Relaxed structures: P42/mnm CrO2(100) on P-3m1 Hf2N2S(01-11)

4 cells of CrO2(100) on 2 of Hf2N2S(01-11), with [012] along [2-1-10]; the film is strained by +1.4% and −2.6% in the plane and +0.7% along its normal. The learned potential PET-MAD placed the film on the substrate, for up to three pairs of terminations. DFT then relaxed up to 6 Å on each side of the interface, with the rest of the substrate held and the rest of the film rigid, and the same atoms of each slab alone.

The interface (24 Cr, 32 Hf, 32 N, 48 O and 16 S atoms), relaxed in r2SCAN+rVV10:
152
Lattice="-7.1416 0 0 1.7854 -7.1024 0 0 0 50.4" pbc="T T F"
N -5.362 -1.57 7.608
N -1.791 -1.57 7.608
S -5.351 -4.84 8.236
S -1.781 -4.84 8.236
Hf -3.576 -2.434 8.282
Hf -0.005 -2.434 8.282
Hf -3.578 -6.877 8.625
Hf -0.007 -6.877 8.625
N -3.577 -0.604 9.358
N -0.006 -0.604 9.358
N -3.57 -3.105 10.299
N 0.001 -3.105 10.299
Hf -5.356 -3.979 11.026
Hf -1.785 -3.979 11.026
S -3.572 -6.106 11.215
S -0.002 -6.106 11.215
Hf -3.57 -1.189 11.341
Hf 0.001 -1.189 11.341
N -5.356 -2.049 12.017
N -1.785 -2.049 12.017
N -5.356 -4.471 13.122
N -1.785 -4.471 13.122
Hf -3.571 -5.321 13.856
Hf 0 -5.321 13.856
S -3.571 -0.37 13.96
S 0 -0.37 13.96
Hf -5.356 -2.522 14.064
Hf -1.785 -2.522 14.064
N -3.571 -3.372 14.799
N 0 -3.372 14.799
N -3.571 -5.818 15.906
N 0 -5.818 15.906
Hf -5.356 -6.667 16.64
Hf -1.785 -6.667 16.64
S -5.356 -1.717 16.744
S -1.785 -1.717 16.744
Hf -3.571 -3.869 16.848
Hf 0 -3.869 16.848
N -5.356 -4.718 17.582
N -1.785 -4.718 17.582
N -3.571 -0.062 18.69
N 0 -0.062 18.69
Hf -5.356 -0.911 19.424
Hf -1.785 -0.911 19.424
S -3.571 -3.063 19.528
S 0 -3.063 19.528
Hf -5.356 -5.215 19.632
Hf -1.785 -5.215 19.632
N -3.571 -6.064 20.366
N 0 -6.064 20.366
N -5.356 -1.408 21.473
N -1.785 -1.408 21.473
Hf -3.571 -2.257 22.208
Hf 0 -2.257 22.208
S -5.356 -4.41 22.312
S -1.785 -4.41 22.312
Hf -3.571 -6.562 22.416
Hf 0 -6.562 22.416
N -3.571 -0.308 23.15
N 0 -0.308 23.15
N -3.565 -2.766 24.24
N -0.019 -2.777 24.263
Hf -5.334 -3.615 24.985
S -3.568 -5.767 25.062
S -0.028 -5.676 25.109
Hf -1.834 -3.6 25.061
Hf -3.564 -0.784 25.202
Hf 0.002 -0.833 25.208
N -5.333 -1.661 25.901
N -1.804 -1.667 25.908
N -5.197 -4.125 27.036
N -2.008 -4.081 27.244
S 1.682 -7.066 27.725
Hf 0.009 -4.84 27.719
S -1.694 -7.031 27.763
Hf -5.281 -2.139 27.946
Hf -3.718 -5.162 28.027
Hf -1.711 -2.144 28.03
N 0.091 -2.842 28.303
N -4.028 -3.443 29.276
O 0.166 -4.925 29.763
O -4.585 -1.063 29.8
O -4.305 -5.979 30.016
O -1.849 -2.459 30.085
Cr -3.647 -2.578 30.666
Cr 1.135 -5.801 31.037
Cr -1.157 -4.029 31.069
Cr -5.604 -0.388 31.056
O -0.224 -0.389 31.569
O -2.864 -3.945 31.726
O -0.599 -5.673 31.848
O -5.12 -2.168 31.766
O -5.295 -4.749 32.233
O -3.044 -6.573 32.293
O -0.391 -2.989 32.271
O -2.643 -1.196 32.277
Cr -1.366 -6.78 33.177
Cr -3.606 -4.928 33.212
Cr -5.861 -3.148 33.209
Cr -1.032 -1.435 33.156
O 0.283 -6.93 34.006
O -1.969 -5.137 34.029
O -4.205 -3.351 34.026
O -6.454 -1.554 33.985
O -4.429 -6.009 34.489
O 0.478 -4.248 34.5
O -1.759 -2.48 34.492
O -3.978 -0.693 34.508
Cr 1.059 -5.832 35.38
Cr -1.176 -4.066 35.376
Cr -3.403 -2.271 35.396
Cr -5.644 -0.506 35.37
O -0.601 -5.646 36.237
O -2.832 -3.87 36.237
O -5.064 -2.095 36.237
O -0.154 -0.319 36.237
O -3.055 -6.534 36.704
O -5.287 -4.758 36.704
O -0.377 -2.983 36.704
O -2.609 -1.207 36.704
Cr -1.411 -6.721 37.579
Cr -3.643 -4.945 37.579
Cr -5.875 -3.17 37.579
Cr -0.965 -1.394 37.579
O 0.233 -6.908 38.455
O -1.998 -5.132 38.455
O -4.23 -3.356 38.455
O -6.462 -1.581 38.455
O -4.453 -6.02 38.922
O 0.457 -4.244 38.922
O -1.775 -2.469 38.922
O -4.007 -0.693 38.922
Cr 1.044 -5.833 39.797
Cr -1.188 -4.057 39.797
Cr -3.42 -2.282 39.797
Cr -5.651 -0.506 39.797
O -0.601 -5.646 40.672
O -2.832 -3.87 40.672
O -5.064 -2.095 40.672
O -0.154 -0.319 40.672
O -3.055 -6.534 41.139
O -5.287 -4.758 41.139
O -0.377 -2.983 41.139
O -2.609 -1.207 41.139
Cr -1.411 -6.721 42.015
Cr -3.643 -4.945 42.015
Cr -5.875 -3.17 42.015
Cr -0.965 -1.394 42.015
O 0.233 -6.908 42.89
O -1.998 -5.132 42.89
O -4.23 -3.356 42.89
O -6.462 -1.581 42.89

The strained slab of P42/mnm CrO2(100) alone (24 Cr and 48 O atoms), relaxed in r2SCAN+rVV10:
72
Lattice="-7.1416 0 0 1.7854 -7.1024 0 0 0 25.92" pbc="T T F"
O -0.097 -5.379 6.536
O -2.329 -3.602 6.536
O -4.561 -1.827 6.536
O -6.792 -0.052 6.536
Cr 0.698 -6.686 7.499
Cr -1.534 -4.911 7.499
Cr -3.766 -3.135 7.499
Cr -5.998 -1.359 7.499
O -1.079 -6.697 8.191
O -3.311 -4.921 8.191
O -5.543 -3.146 8.191
O -0.632 -1.37 8.192
O 1.416 -5.737 8.785
O -0.815 -3.962 8.786
O -3.047 -2.186 8.786
O -5.279 -0.41 8.786
Cr -4.023 -5.872 9.669
Cr 0.887 -4.097 9.669
Cr -1.345 -2.322 9.669
Cr -3.576 -0.546 9.669
O -2.358 -6.049 10.483
O -4.59 -4.273 10.483
O 0.32 -2.498 10.483
O -1.912 -0.723 10.483
O -4.817 -6.94 10.998
O 0.093 -5.165 10.998
O -2.139 -3.389 10.998
O -4.371 -1.613 10.998
Cr 0.673 -6.751 11.871
Cr -1.559 -4.975 11.871
Cr -3.791 -3.199 11.871
Cr -6.023 -1.424 11.871
O -0.99 -6.57 12.727
O -3.221 -4.794 12.727
O -5.453 -3.018 12.727
O -0.543 -1.243 12.727
O -5.676 -5.682 13.193
O -0.767 -3.906 13.193
O -2.998 -2.131 13.193
O -5.23 -0.355 13.193
Cr -4.032 -5.869 14.069
Cr 0.878 -4.093 14.069
Cr -1.354 -2.317 14.069
Cr -3.586 -0.542 14.069
O -2.388 -6.056 14.944
O -4.619 -4.28 14.944
O 0.291 -2.504 14.944
O -1.941 -0.729 14.944
O -4.843 -6.943 15.411
O 0.067 -5.168 15.411
O -2.164 -3.392 15.411
O -4.396 -1.617 15.411
Cr 0.655 -6.756 16.287
Cr -1.577 -4.981 16.287
Cr -3.809 -3.205 16.287
Cr -6.041 -1.43 16.287
O -0.99 -6.57 17.162
O -3.221 -4.794 17.162
O -5.453 -3.018 17.162
O -0.543 -1.243 17.162
O -5.676 -5.682 17.629
O -0.767 -3.906 17.629
O -2.998 -2.131 17.629
O -5.23 -0.355 17.629
Cr -4.032 -5.869 18.504
Cr 0.878 -4.093 18.504
Cr -1.354 -2.317 18.504
Cr -3.586 -0.542 18.504
O -2.388 -6.056 19.38
O -4.619 -4.28 19.38
O 0.291 -2.504 19.38
O -1.941 -0.729 19.38
